Relaxed point defects in Rb2GaAlSn4 (Cc)

Each is one defect in a periodic cell, named by the atoms that it adds and removes. Nearby atoms may have rearranged, and its site needn't be the most stable one. Unless it was free, the lattice is the bulk crystal's, which may come from another functional.

One Sn vacancy (Al8Ga8Rb16Sn31, charge +1, atomic moments summing to 0.5 μB), loosely relaxed in r2SCAN:
63
Lattice="-4.6578 0 -11.4314 9.2601 -9.2712 -0.0038 -9.2601 -9.2712 0.0038" pbc="T T T"
Sn -5.946 -2.716 -10.156
Sn -1.074 -12.914 -10.069
Sn -5.993 -12.035 -10.111
Sn 3.493 -9.025 -10.103
Sn -1.326 -7.391 -10.147
Sn -1.119 -4.345 -10.086
Sn -5.654 -9.057 -9.948
Rb -9.195 -10.121 -9.399
Rb -4.231 -5.664 -9.021
Rb -3.668 -15.01 -8.939
Rb -8.28 -6.439 -8.771
Rb 1.594 -6.171 -8.743
Rb 0.803 -9.929 -8.405
Rb -3.393 -11.163 -8.121
Rb -3.391 -2.018 -8.086
Sn -1.95 -17.478 -7.192
Sn 2.576 -12.745 -7.172
Sn -6.624 -12.628 -7.16
Sn -2.019 -8.014 -7.247
Sn -0.316 -3.564 -7.153
Sn -0.407 -12.91 -7.09
Sn 4.262 -8.304 -7.076
Sn -5.076 -8.245 -7.055
Ga -1.236 -5.74 -5.908
Ga -1.273 -15.19 -5.824
Al -5.792 -15.122 -5.835
Ga 3.306 -10.467 -5.753
Al -5.839 -5.867 -5.782
Al -10.358 -10.46 -5.745
Al -1.152 -10.536 -5.747
Ga -5.905 -10.423 -5.732
Sn -3.649 -11.324 -4.488
Sn 0.955 -6.619 -4.536
Sn -3.424 -4.919 -4.452
Sn -3.431 -14.314 -4.39
Sn -8.273 -6.587 -4.434
Sn -3.654 -1.944 -4.442
Sn -8.015 -9.58 -4.279
Sn 1.136 -9.601 -4.329
Rb -2.205 -8.146 -3.791
Rb -1.927 -17.536 -3.372
Rb -6.563 -12.932 -3.354
Rb 2.743 -12.917 -3.286
Rb -0.981 -12.149 -2.626
Rb 3.605 -7.446 -2.59
Rb -0.993 -2.678 -2.464
Rb -5.692 -7.202 -2.175
Sn -4.137 -10.556 -1.621
Sn 4.919 -10.543 -1.506
Sn 0.34 -5.883 -1.534
Sn -2.617 -5.633 -1.455
Sn 0.324 -15.107 -1.421
Sn 1.884 -10.278 -1.39
Sn -2.704 -14.985 -1.33
Sn -7.143 -10.303 -1.29
Al -2.712 -8.266 -0.439
Ga 0.809 -17.503 -0.261
Ga -3.564 -12.766 -0.092
Ga 5.763 -12.713 -0.09
Al 5.797 -8.222 -0.062
Ga 1.057 -8.112 -0.068
Al 1.15 -12.631 0
Al 1.242 -3.453 -0.016

One Sn vacancy (Al8Ga8Rb16Sn31, charge -1, atomic moments summing to 0.3 μB), relaxed in r2SCAN:
63
Lattice="-4.6578 0 -11.4314 9.2601 -9.2712 -0.0038 -9.2601 -9.2712 0.0038" pbc="T T T"
Al -3.31 -12.178 -11.262
Ga -12.722 -8.632 -11.154
Rb -5.077 -14.99 -10.265
Sn -5.891 -11.694 -10.199
Sn -1.359 -7.226 -10.245
Sn -6.001 -2.822 -10.185
Sn 3.369 -9.089 -10.098
Sn -5.695 -8.776 -10.078
Sn -10.663 -7.279 -10.111
Sn -1.011 -4.212 -10.094
Sn -1.218 -13.553 -10.029
Rb 0.163 -10.335 -9.205
Rb -8.762 -10.148 -8.898
Rb -3.943 -5.501 -8.764
Rb -7.877 -6.345 -8.425
Rb -3.332 -1.86 -8.246
Rb 1.157 -6.67 -8.08
Rb -3.438 -11.601 -7.82
Sn -6.702 -12.639 -7.288
Sn 4.264 -8.171 -7.298
Sn -2.025 -17.243 -7.186
Sn 2.68 -12.655 -7.199
Sn -2.027 -8.123 -7.199
Sn -4.988 -8.293 -7.117
Sn -0.284 -12.887 -7.025
Sn -0.41 -3.613 -7.038
Al -5.65 -14.958 -6.054
Ga 3.389 -10.391 -5.873
Ga -1.158 -15.108 -5.79
Al -5.762 -5.874 -5.8
Ga -5.833 -10.484 -5.741
Al -1.078 -10.498 -5.725
Al -10.391 -10.38 -5.702
Ga -1.261 -5.867 -5.747
Sn -3.404 -14.253 -4.488
Sn -8.152 -6.539 -4.544
Sn -3.613 -1.906 -4.462
Sn 1.214 -9.633 -4.385
Sn -7.981 -9.537 -4.431
Sn 1.051 -6.596 -4.441
Sn -3.425 -4.969 -4.391
Sn -3.553 -11.241 -4.346
Rb 4.164 -7.948 -3.566
Rb -6.471 -12.997 -3.391
Rb -1.836 -8.305 -3.268
Rb 2.827 -12.917 -3.157
Rb -1.315 -17.313 -2.647
Rb -0.815 -12.77 -2.643
Rb -0.962 -2.802 -2.618
Rb -5.81 -7.24 -2.301
Sn 5.006 -10.49 -1.478
Sn -4.246 -10.438 -1.484
Sn 0.378 -5.817 -1.542
Sn -3.854 -14.849 -1.439
Sn -7.205 -10.425 -1.421
Sn 2.02 -10.064 -1.428
Sn -2.666 -5.633 -1.403
Ga 5.617 -12.798 -0.099
Ga -3.456 -12.597 -0.08
Al -3.423 -8.024 -0.072
Ga 1.066 -7.96 -0.122
Al 5.649 -8.008 -0.144
Al 1.256 -3.503 -0.086

One Sn vacancy (Al8Ga8Rb16Sn31, charge -3, atomic moments summing to 0.4 μB), relaxed in r2SCAN:
63
Lattice="-4.6578 0 -11.4314 9.2601 -9.2712 -0.0038 -9.2601 -9.2712 0.0038" pbc="T T T"
Ga -12.783 -8.513 -11.233
Sn -5.829 -11.711 -10.274
Sn -1.332 -7.197 -10.298
Rb -5.173 -15.017 -10.22
Sn 3.387 -9.116 -10.067
Sn -5.696 -8.774 -10.115
Sn -0.995 -4.189 -10.096
Sn -6.009 -2.838 -10.139
Sn -1.258 -13.585 -10.02
Sn -10.684 -7.332 -10.019
Rb 0.129 -10.35 -9.236
Rb -8.7 -10.136 -8.846
Rb -3.888 -5.489 -8.728
Rb -7.82 -6.252 -8.528
Rb -3.287 -1.783 -8.315
Rb 1.143 -6.696 -8.051
Rb -3.407 -11.492 -7.93
Sn -6.681 -12.659 -7.309
Sn 4.277 -8.16 -7.269
Sn 2.702 -12.641 -7.162
Sn -2.013 -8.13 -7.196
Sn -2.009 -17.241 -7.127
Sn -4.981 -8.306 -7.141
Sn -0.274 -12.865 -7.034
Sn -0.413 -3.61 -7.022
Al -5.653 -14.964 -6.039
Ga 3.397 -10.366 -5.854
Ga -1.124 -15.095 -5.792
Ga -5.829 -10.5 -5.77
Al -5.743 -5.903 -5.817
Al -1.063 -10.496 -5.719
Al -10.383 -10.373 -5.675
Ga -1.271 -5.87 -5.732
Sn -8.11 -6.629 -4.659
Sn -3.401 -14.258 -4.503
Sn -3.606 -1.908 -4.45
Sn -3.551 -11.25 -4.375
Sn -7.961 -9.575 -4.419
Sn 1.043 -6.595 -4.418
Sn -3.436 -4.984 -4.361
Sn 1.214 -9.644 -4.328
Rb 4.145 -7.947 -3.513
Rb -6.464 -12.981 -3.369
Rb 2.765 -12.878 -3.29
Rb -1.856 -8.319 -3.257
Rb -0.82 -12.82 -2.714
Rb -1.221 -17.26 -2.589
Rb -0.98 -2.773 -2.564
Rb -5.974 -7.037 -2.113
Sn 5.008 -10.507 -1.473
Sn -4.289 -10.417 -1.501
Sn 0.35 -5.808 -1.528
Sn -3.843 -14.848 -1.413
Sn -7.232 -10.397 -1.383
Sn -2.698 -5.647 -1.411
Sn 2.015 -10.137 -1.342
Ga 5.613 -12.821 -0.063
Ga -3.447 -12.557 -0.086
Al 1.316 -12.505 -0.062
Al -3.46 -8.034 -0.074
Ga 1.077 -7.96 -0.145
Al 5.684 -8.032 -0.134
Al 1.25 -3.496 -0.075

One interstitial Rb atom (Al8Ga8Rb17Sn32, charge +1), loosely relaxed in r2SCAN:
65
Lattice="-4.6578 0 -11.4314 9.2601 -9.2712 -0.0038 -9.2601 -9.2712 0.0038" pbc="T T T"
Sn -1.107 -4.498 -10.285
Sn -1.086 -13.541 -10.23
Sn 3.604 -8.961 -10.233
Sn -1.316 -7.491 -10.173
Sn -5.965 -2.691 -10.242
Sn -6.013 -12.019 -10.138
Sn -5.795 -9.036 -10.144
Sn -10.533 -7.243 -10.12
Rb -9.586 -10.527 -9.712
Rb -7.224 -5.835 -9.405
Rb -2.942 -10.703 -8.977
Rb 1.669 -6.077 -8.954
Rb 0.897 -9.944 -8.462
Rb -3.766 -5.401 -8.513
Rb -3.747 -14.479 -8.373
Rb -3.45 -1.912 -8.203
Rb -8.154 -8.503 -7.468
Sn -0.419 -12.977 -7.255
Sn -2.171 -17.356 -7.207
Sn -6.692 -12.581 -7.173
Sn -4.877 -8.307 -7.155
Sn 4.11 -8.262 -7.234
Sn -0.381 -3.645 -7.238
Sn 2.572 -12.703 -7.127
Sn -1.896 -8.056 -7.142
Ga -1.267 -15.133 -5.856
Al -1.199 -10.591 -5.852
Ga 3.358 -10.45 -5.779
Ga -5.849 -10.426 -5.759
Al -5.877 -5.92 -5.841
Al 3.35 -5.889 -5.827
Ga -1.209 -5.785 -5.83
Al -1.185 -1.304 -5.826
Sn -3.64 -11.354 -4.568
Sn 0.949 -6.664 -4.508
Sn -3.446 -5.043 -4.482
Sn -3.672 -2.03 -4.505
Sn -3.475 -14.36 -4.44
Sn 1.171 -9.689 -4.402
Sn -8.328 -6.614 -4.436
Sn -8.066 -9.699 -4.271
Rb -1.956 -17.622 -3.422
Rb -6.525 -12.994 -3.316
Rb -1.852 -8.386 -3.318
Rb 2.857 -13.056 -3.181
Rb -0.946 -12.301 -2.782
Rb -5.61 -7.58 -2.703
Rb -1.02 -2.856 -2.618
Rb 3.548 -7.439 -2.544
Sn -4.249 -10.626 -1.663
Sn 4.884 -10.533 -1.571
Sn 0.308 -15.262 -1.483
Sn 0.264 -5.925 -1.503
Sn -2.758 -5.685 -1.527
Sn -2.694 -15.054 -1.439
Sn -7.309 -10.364 -1.358
Sn 1.843 -10.354 -1.439
Ga -3.512 -12.846 -0.209
Ga 5.692 -12.7 -0.215
Al -3.461 -8.176 -0.153
Al 1.099 -12.861 -0.1
Al 5.826 -8.252 -0.14
Ga -8.053 -8.116 -0.059
Ga 1.013 -8.144 -0.101
Al 1.163 -3.553 -0.086

One interstitial Ga atom (Al8Ga9Rb16Sn32, charge +1), relaxed in r2SCAN:
65
Lattice="-4.6578 0 -11.4314 9.2601 -9.2712 -0.0038 -9.2601 -9.2712 0.0038" pbc="T T T"
Sn -1.113 -13.524 -10.152
Sn -5.985 -12.045 -10.182
Sn -5.788 -9.015 -10.164
Sn -1.363 -7.394 -10.166
Sn -10.514 -7.29 -10.169
Sn -1.091 -4.366 -10.178
Sn -5.956 -2.721 -10.175
Sn 3.54 -8.924 -10.089
Rb -8.926 -10.335 -9.184
Rb -7.422 -5.94 -9.194
Rb 0.555 -10.213 -8.911
Rb -3.968 -14.799 -8.747
Rb 1.387 -6.388 -8.457
Rb -3.295 -11.031 -8.399
Rb -3.781 -5.337 -8.446
Rb -3.264 -1.72 -8.412
Sn -1.84 -17.309 -7.232
Sn -0.408 -12.948 -7.18
Sn -6.663 -12.661 -7.189
Sn -5.118 -8.275 -7.234
Sn -1.962 -8.082 -7.176
Sn -0.395 -3.659 -7.161
Sn 2.581 -12.648 -7.134
Sn 4.239 -8.278 -7.104
Ga -7.98 -8.171 -6.617
Ga -1.284 -15.058 -5.813
Al -10.356 -10.533 -5.814
Al -1.135 -10.532 -5.811
Ga 3.387 -10.458 -5.774
Ga -5.941 -10.437 -5.794
Al -5.939 -5.86 -5.82
Al 3.451 -5.863 -5.788
Ga -1.24 -5.84 -5.82
Sn -3.654 -11.239 -4.504
Sn 0.978 -6.637 -4.51
Sn -3.637 -2.028 -4.528
Sn 0.898 -15.765 -4.356
Sn -3.476 -14.263 -4.4
Sn 1.219 -9.664 -4.39
Sn -3.43 -5.048 -4.443
Sn -8.107 -9.712 -4.229
Rb -2.031 -17.542 -3.463
Rb -6.551 -12.93 -3.303
Rb -1.809 -8.353 -3.278
Rb 2.925 -13.021 -3.095
Rb -0.964 -12.193 -2.687
Rb -5.63 -7.569 -2.693
Rb 3.55 -7.399 -2.506
Rb -1.042 -2.778 -2.526
Sn -4.285 -10.569 -1.549
Sn 4.927 -10.487 -1.522
Sn 0.268 -5.898 -1.489
Sn -2.748 -5.669 -1.465
Sn 0.291 -15.186 -1.391
Sn -2.71 -14.977 -1.394
Sn 1.892 -10.303 -1.377
Sn -7.285 -10.34 -1.243
Ga 5.687 -12.702 -0.15
Al -3.46 -8.161 -0.159
Ga -3.552 -12.789 -0.142
Al 1.154 -12.747 -0.061
Ga 1.016 -8.105 -0.063
Al 5.834 -8.128 -0.095
Ga 1.13 -17.377 -0.004
Al 1.163 -3.563 -0.044

One interstitial Ga atom (Al8Ga9Rb16Sn32, charge +3), relaxed in r2SCAN:
65
Lattice="-4.6578 0 -11.4314 9.2601 -9.2712 -0.0038 -9.2601 -9.2712 0.0038" pbc="T T T"
Sn -10.493 -7.012 -10.694
Sn 3.568 -9.055 -10.27
Sn -1.079 -13.395 -10.185
Sn -5.969 -2.76 -10.195
Sn -6.007 -11.978 -10.092
Sn -5.824 -8.961 -10.09
Sn -1.345 -7.368 -10.09
Sn -1.149 -4.342 -10.08
Ga -3.214 -17.574 -9.286
Rb -9.116 -10.264 -9.189
Rb -4.331 -5.728 -9.151
Rb 1.784 -6.038 -9.008
Rb -2.99 -10.629 -8.923
Rb 0.855 -9.825 -8.373
Rb -3.669 -14.299 -8.163
Rb -8.161 -6.705 -8.151
Rb -3.475 -2.339 -7.913
Sn -0.445 -12.886 -7.197
Sn 2.518 -12.757 -7.232
Sn -6.669 -12.589 -7.155
Sn -5.049 -8.267 -7.11
Sn 4.106 -8.286 -7.06
Sn -2.043 -7.975 -7.118
Sn -0.334 -3.676 -7.138
Sn -2.128 -17.467 -6.832
Al -1.265 -10.499 -5.811
Ga -5.902 -10.427 -5.796
Al -5.781 -5.791 -5.84
Ga -1.222 -5.794 -5.792
Al 3.341 -5.809 -5.788
Ga -1.259 -15.035 -5.686
Ga 3.321 -10.581 -5.744
Al -1.137 -1.345 -5.713
Sn -3.687 -11.283 -4.514
Sn 0.961 -6.646 -4.502
Sn -3.497 -14.314 -4.35
Sn 1.167 -9.689 -4.403
Sn -8.071 -9.636 -4.403
Sn -8.267 -6.579 -4.413
Sn -3.391 -4.943 -4.448
Sn -3.669 -1.941 -4.386
Rb -6.544 -12.953 -3.302
Rb -1.76 -8.339 -3.246
Rb -1.751 -17.675 -3.084
Rb -5.362 -7.802 -3.115
Rb 2.986 -13.164 -2.942
Rb -1.021 -12.111 -2.642
Rb 3.583 -7.512 -2.648
Rb -0.988 -2.836 -2.548
Sn 0.211 -15.075 -1.529
Sn -4.257 -10.579 -1.513
Sn 4.892 -10.509 -1.48
Sn 0.326 -5.893 -1.495
Sn -2.796 -14.944 -1.41
Sn -7.245 -10.341 -1.398
Sn 1.867 -10.345 -1.418
Sn -2.731 -5.644 -1.448
Ga -8.176 -8.053 -0.423
Al -3.395 -8.1 -0.197
Ga -3.583 -12.768 -0.07
Ga 5.724 -12.689 -0.134
Al 5.687 -8.161 -0.11
Ga 1.035 -8.141 -0.105
Al 1.076 -12.794 -0.034
Al 1.211 -3.44 -0.023

One interstitial Ga atom (Al8Ga9Rb16Sn32, charge -1), relaxed in r2SCAN:
65
Lattice="-4.6578 0 -11.4314 9.2601 -9.2712 -0.0038 -9.2601 -9.2712 0.0038" pbc="T T T"
Al -8.398 -8.313 -11.394
Sn -6.039 -11.99 -10.151
Sn -5.983 -2.678 -10.206
Sn -1.157 -13.075 -10.107
Sn -5.789 -8.932 -10.127
Sn 3.506 -8.947 -10.104
Sn -1.367 -7.389 -10.134
Ga -10.7 -8.644 -10.016
Sn -1.157 -4.298 -10.042
Rb -4.239 -5.635 -9.034
Rb -3.834 -14.914 -8.844
Rb 0.615 -10.097 -8.689
Rb -8.224 -6.349 -8.545
Rb 1.386 -6.327 -8.5
Rb -3.34 -1.908 -8.261
Rb -3.408 -11.095 -8.215
Rb -8.324 -9.993 -8.217
Sn 2.547 -12.702 -7.218
Sn -5.129 -8.261 -7.155
Sn -2.092 -8.017 -7.174
Sn -2.034 -17.448 -7.13
Sn -6.591 -12.761 -7.132
Sn 4.204 -8.324 -7.11
Sn -0.405 -3.651 -7.083
Sn -0.478 -12.864 -7.041
Al -5.853 -5.785 -5.858
Ga -1.289 -15.173 -5.771
Ga -5.862 -10.5 -5.756
Ga 3.343 -10.521 -5.81
Ga -1.253 -5.853 -5.789
Al 3.456 -5.932 -5.772
Al -1.225 -10.376 -5.728
Al -1.24 -1.242 -5.703
Sn 0.94 -6.653 -4.456
Sn -3.414 -4.984 -4.457
Sn -3.692 -1.966 -4.454
Sn -3.466 -14.309 -4.356
Sn -3.627 -11.276 -4.357
Sn -8.096 -9.683 -4.369
Sn 1.224 -9.629 -4.433
Sn -8.24 -6.631 -4.438
Rb -5.154 -7.975 -3.356
Rb -6.569 -12.937 -3.342
Rb -1.826 -17.563 -3.222
Rb -0.698 -12.536 -3.125
Rb 3.033 -13.178 -2.93
Rb -1.444 -8.731 -2.532
Rb 3.558 -7.319 -2.456
Rb -1.072 -2.854 -2.546
Sn 4.903 -10.454 -1.543
Sn 1.873 -10.284 -1.486
Sn 0.271 -5.865 -1.454
Sn 0.426 -15.185 -1.414
Sn -4.391 -10.648 -1.391
Sn -7.357 -10.299 -1.394
Sn -2.883 -5.73 -1.439
Sn -2.682 -14.945 -1.3
Ga 5.706 -12.65 -0.144
Al 1.055 -12.607 -0.066
Ga 1.064 -8.121 -0.069
Al 5.804 -8.132 -0.063
Sn -5.885 -6.307 -0.116
Al 1.188 -3.45 -0.066
Ga -3.608 -12.796 -0.004
Ga -8.18 -8.189 -0.02

One interstitial Ga atom (Al8Ga9Rb16Sn32, charge +2, atomic moments summing to 0.5 μB), relaxed in r2SCAN:
65
Lattice="-4.6578 0 -11.4314 9.2601 -9.2712 -0.0038 -9.2601 -9.2712 0.0038" pbc="T T T"
Sn -10.443 -6.879 -10.974
Sn -1.078 -13.351 -10.184
Sn -5.958 -2.703 -10.172
Sn -6.016 -11.971 -10.087
Sn 3.61 -9 -10.149
Sn -5.833 -8.949 -10.096
Sn -1.344 -7.372 -10.093
Sn -1.157 -4.328 -10.068
Ga -2.943 -17.596 -9.359
Rb -9.113 -10.227 -9.19
Rb -4.352 -5.717 -9.157
Rb 1.754 -6.033 -8.989
Rb -3.014 -10.636 -8.898
Rb 0.848 -9.836 -8.372
Rb -3.688 -14.381 -8.227
Rb -8.261 -6.735 -8.177
Rb -3.486 -2.3 -7.904
Sn -0.46 -12.896 -7.182
Sn 2.505 -12.754 -7.224
Sn -6.656 -12.602 -7.152
Sn -5.08 -8.257 -7.117
Sn 4.077 -8.3 -7.065
Sn -2.058 -7.972 -7.117
Sn -0.337 -3.657 -7.137
Sn -2.215 -17.515 -6.805
Al -1.274 -10.5 -5.807
Ga -5.917 -10.431 -5.8
Al -5.813 -5.772 -5.841
Ga -1.221 -5.788 -5.804
Al 3.339 -5.844 -5.791
Ga -1.269 -15.066 -5.698
Ga 3.307 -10.583 -5.724
Al -1.165 -1.344 -5.689
Sn -3.692 -11.288 -4.518
Sn 0.96 -6.645 -4.5
Sn -3.393 -4.942 -4.462
Sn -3.503 -14.322 -4.362
Sn 1.16 -9.7 -4.391
Sn -8.085 -9.638 -4.392
Sn -8.27 -6.57 -4.397
Sn -3.689 -1.962 -4.366
Rb -6.531 -12.96 -3.287
Rb -1.737 -8.341 -3.24
Rb -5.313 -7.861 -3.215
Rb -1.775 -17.653 -3.113
Rb 3.086 -13.29 -2.757
Rb -1.008 -12.157 -2.683
Rb 3.575 -7.518 -2.633
Rb -0.992 -2.807 -2.521
Sn 0.197 -15.088 -1.503
Sn -4.245 -10.574 -1.514
Sn 4.896 -10.506 -1.472
Sn 0.329 -5.882 -1.496
Sn -2.712 -5.636 -1.462
Sn -2.812 -14.947 -1.4
Sn 1.857 -10.357 -1.427
Sn -7.239 -10.324 -1.402
Ga -8.185 -8.065 -0.4
Al -3.386 -8.08 -0.228
Ga -3.589 -12.764 -0.062
Ga 5.754 -12.671 -0.115
Al 5.73 -8.17 -0.093
Ga 1.036 -8.141 -0.106
Al 1.056 -12.775 -0.02
Al 1.209 -3.422 -0.016

One interstitial Al atom (Al9Ga8Rb16Sn32, charge +1), loosely relaxed in r2SCAN:
65
Lattice="-4.6578 0 -11.4314 9.2601 -9.2712 -0.0038 -9.2601 -9.2712 0.0038" pbc="T T T"
Ga -3.543 -17.362 -11.41
Sn -6.008 -12.028 -10.17
Sn -5.825 -8.995 -10.174
Sn -1.391 -7.374 -10.154
Sn -10.524 -7.267 -10.175
Sn -1.11 -4.354 -10.176
Sn -5.977 -2.699 -10.158
Sn -1.137 -13.501 -10.146
Sn 3.517 -8.9 -10.067
Rb -8.951 -10.316 -9.196
Rb -7.436 -5.916 -9.211
Rb 0.534 -10.195 -8.911
Rb -3.959 -14.772 -8.7
Rb 1.369 -6.363 -8.459
Rb -3.32 -10.974 -8.413
Rb -3.791 -5.301 -8.409
Rb -3.261 -1.652 -8.44
Sn -1.752 -17.283 -7.238
Sn -0.437 -12.912 -7.179
Sn -6.686 -12.639 -7.18
Sn -5.2 -8.243 -7.249
Sn -1.995 -8.055 -7.162
Sn -0.413 -3.644 -7.162
Sn 2.546 -12.622 -7.132
Sn 4.233 -8.254 -7.089
Al -8.001 -8.187 -6.522
Ga -1.294 -15.014 -5.8
Al -10.364 -10.523 -5.811
Al -1.165 -10.492 -5.809
Ga -6 -10.401 -5.783
Ga 3.374 -10.443 -5.781
Al -5.991 -5.833 -5.822
Ga -1.258 -5.825 -5.815
Al 3.423 -5.846 -5.779
Sn -3.685 -11.199 -4.498
Sn 0.955 -6.619 -4.505
Sn -3.657 -2.028 -4.538
Sn -3.507 -14.23 -4.402
Sn 1.21 -9.653 -4.396
Sn -3.449 -5.042 -4.443
Sn 0.868 -15.722 -4.315
Sn -8.159 -9.702 -4.17
Rb -2.131 -17.502 -3.537
Rb -6.594 -12.906 -3.308
Rb -1.766 -8.371 -3.193
Rb 2.946 -13.039 -3.026
Rb -5.603 -7.616 -2.777
Rb -0.958 -12.217 -2.734
Rb 3.511 -7.362 -2.475
Rb -1.091 -2.732 -2.478
Sn -4.293 -10.564 -1.539
Sn 4.898 -10.464 -1.518
Sn 0.239 -5.865 -1.48
Sn -2.781 -5.649 -1.469
Sn 0.276 -15.176 -1.361
Sn -2.722 -14.969 -1.39
Sn 1.859 -10.284 -1.377
Sn -7.289 -10.326 -1.21
Al -3.496 -8.138 -0.16
Ga -3.562 -12.786 -0.135
Ga 5.663 -12.679 -0.142
Ga 0.987 -8.08 -0.056
Al 5.816 -8.111 -0.093
Al 1.121 -12.727 -0.046
Al 1.14 -3.546 -0.027

One interstitial Al atom (Al9Ga8Rb16Sn32, charge +3), relaxed in r2SCAN:
65
Lattice="-4.6578 0 -11.4314 9.2601 -9.2712 -0.0038 -9.2601 -9.2712 0.0038" pbc="T T T"
Sn -10.534 -7.061 -10.598
Sn 3.526 -9.101 -10.342
Sn -1.09 -13.423 -10.187
Sn -5.982 -2.787 -10.189
Sn -5.992 -11.973 -10.09
Sn -5.819 -8.955 -10.094
Sn -1.331 -7.368 -10.085
Sn -1.136 -4.345 -10.082
Al -3.34 -17.569 -9.281
Rb -9.074 -10.274 -9.167
Rb 1.844 -6.026 -9.061
Rb -4.296 -5.729 -9.128
Rb -2.947 -10.605 -8.976
Rb 0.887 -9.768 -8.307
Rb -8.114 -6.642 -8.201
Rb -3.651 -14.226 -8.1
Rb -3.475 -2.368 -7.902
Sn -0.431 -12.87 -7.205
Sn 2.526 -12.741 -7.219
Sn -6.678 -12.593 -7.149
Sn -5.052 -8.278 -7.111
Sn -2.049 -7.983 -7.11
Sn -0.334 -3.691 -7.142
Sn 4.149 -8.269 -7.047
Sn -2.05 -17.448 -6.903
Al -1.276 -10.505 -5.81
Ga -5.906 -10.431 -5.789
Al -5.781 -5.801 -5.837
Ga -1.228 -5.799 -5.79
Al 3.335 -5.814 -5.784
Ga -1.243 -15.022 -5.698
Ga 3.33 -10.555 -5.736
Al -1.132 -1.35 -5.722
Sn -3.691 -11.29 -4.512
Sn 0.954 -6.654 -4.501
Sn 1.159 -9.695 -4.392
Sn -8.074 -9.641 -4.396
Sn -8.264 -6.59 -4.432
Sn -3.395 -4.95 -4.441
Sn -3.666 -1.949 -4.388
Sn -3.493 -14.319 -4.348
Rb -6.543 -12.961 -3.294
Rb -1.78 -8.339 -3.251
Rb -1.788 -17.647 -3.148
Rb -5.385 -7.783 -3.077
Rb 2.957 -13.14 -2.986
Rb -1.03 -12.104 -2.627
Rb 3.578 -7.515 -2.645
Rb -0.999 -2.823 -2.534
Sn 0.211 -15.087 -1.549
Sn -4.261 -10.579 -1.509
Sn 4.885 -10.522 -1.482
Sn 0.321 -5.89 -1.498
Sn -2.798 -14.952 -1.411
Sn -7.247 -10.347 -1.394
Sn 1.861 -10.347 -1.413
Sn -2.729 -5.65 -1.439
Ga -8.198 -8.063 -0.434
Al -3.411 -8.1 -0.185
Ga -3.572 -12.766 -0.068
Ga 5.708 -12.704 -0.132
Al 5.684 -8.181 -0.119
Ga 1.04 -8.133 -0.105
Al 1.077 -12.814 -0.035
Al 1.211 -3.447 -0.019

One interstitial Al atom (Al9Ga8Rb16Sn32, charge -1), relaxed in r2SCAN:
65
Lattice="-4.6578 0 -11.4314 9.2601 -9.2712 -0.0038 -9.2601 -9.2712 0.0038" pbc="T T T"
Sn -5.978 -12 -10.196
Sn -5.72 -8.981 -10.178
Sn -10.547 -7.358 -10.161
Sn -1.369 -7.371 -10.203
Sn -1.151 -4.321 -10.196
Sn -5.923 -2.685 -10.218
Sn -1.116 -13.541 -10.075
Sn 3.487 -8.872 -10.147
Rb -2.909 -1.371 -9.082
Rb -4.176 -14.908 -9.05
Rb 0.582 -10.24 -8.879
Rb -4.005 -5.523 -8.855
Rb -7.731 -6.184 -8.691
Rb -8.49 -10.043 -8.496
Rb 1.232 -6.41 -8.298
Rb -3.374 -11.299 -8.196
Sn -2.035 -8.155 -7.298
Sn -2.015 -17.238 -7.202
Sn -6.696 -12.733 -7.18
Sn -5.054 -8.334 -7.248
Sn 4.231 -8.29 -7.182
Sn -0.823 -3.62 -7.16
Sn -6.354 -3.438 -7.197
Sn -0.323 -12.929 -7.074
Ga 3.328 -10.417 -5.868
Ga -1.277 -5.992 -5.857
Al -3.587 -3.079 -5.888
Al -5.737 -15.142 -5.826
Ga -1.255 -15.083 -5.787
Ga -5.871 -10.494 -5.85
Al -1.154 -10.503 -5.809
Al -5.791 -5.991 -5.805
Al -1.35 -1.056 -5.81
Sn -3.647 -11.231 -4.464
Sn -8.066 -9.655 -4.507
Sn 1.002 -6.651 -4.544
Sn -8.289 -6.613 -4.511
Sn -3.404 -14.286 -4.389
Sn 1.201 -9.639 -4.431
Sn -3.434 -5.387 -4.395
Sn 5.495 -9.966 -4.337
Rb -6.498 -12.95 -3.359
Rb 3.103 -12.917 -3.223
Rb -1.752 -8.425 -3.129
Rb -1.209 -2.981 -2.908
Rb -0.964 -12.147 -2.667
Rb -5.666 -7.575 -2.629
Rb -1.298 -17.869 -2.525
Rb 3.621 -7.351 -2.535
Sn 0.259 -5.886 -1.556
Sn 0.408 -15.078 -1.496
Sn -4.357 -10.578 -1.47
Sn -7.389 -10.345 -1.458
Sn -2.671 -14.949 -1.408
Sn 4.936 -10.42 -1.389
Sn 1.939 -10.28 -1.414
Sn -2.765 -5.724 -1.367
Al 1.112 -3.533 -0.203
Ga 1.117 -17.355 -0.106
Ga -3.567 -12.772 -0.085
Al 1.219 -12.678 -0.082
Ga 5.702 -12.737 -0.08
Al -3.487 -8.205 -0.059
Ga 1.046 -8.084 -0.145
Al 5.76 -8.055 -0.022
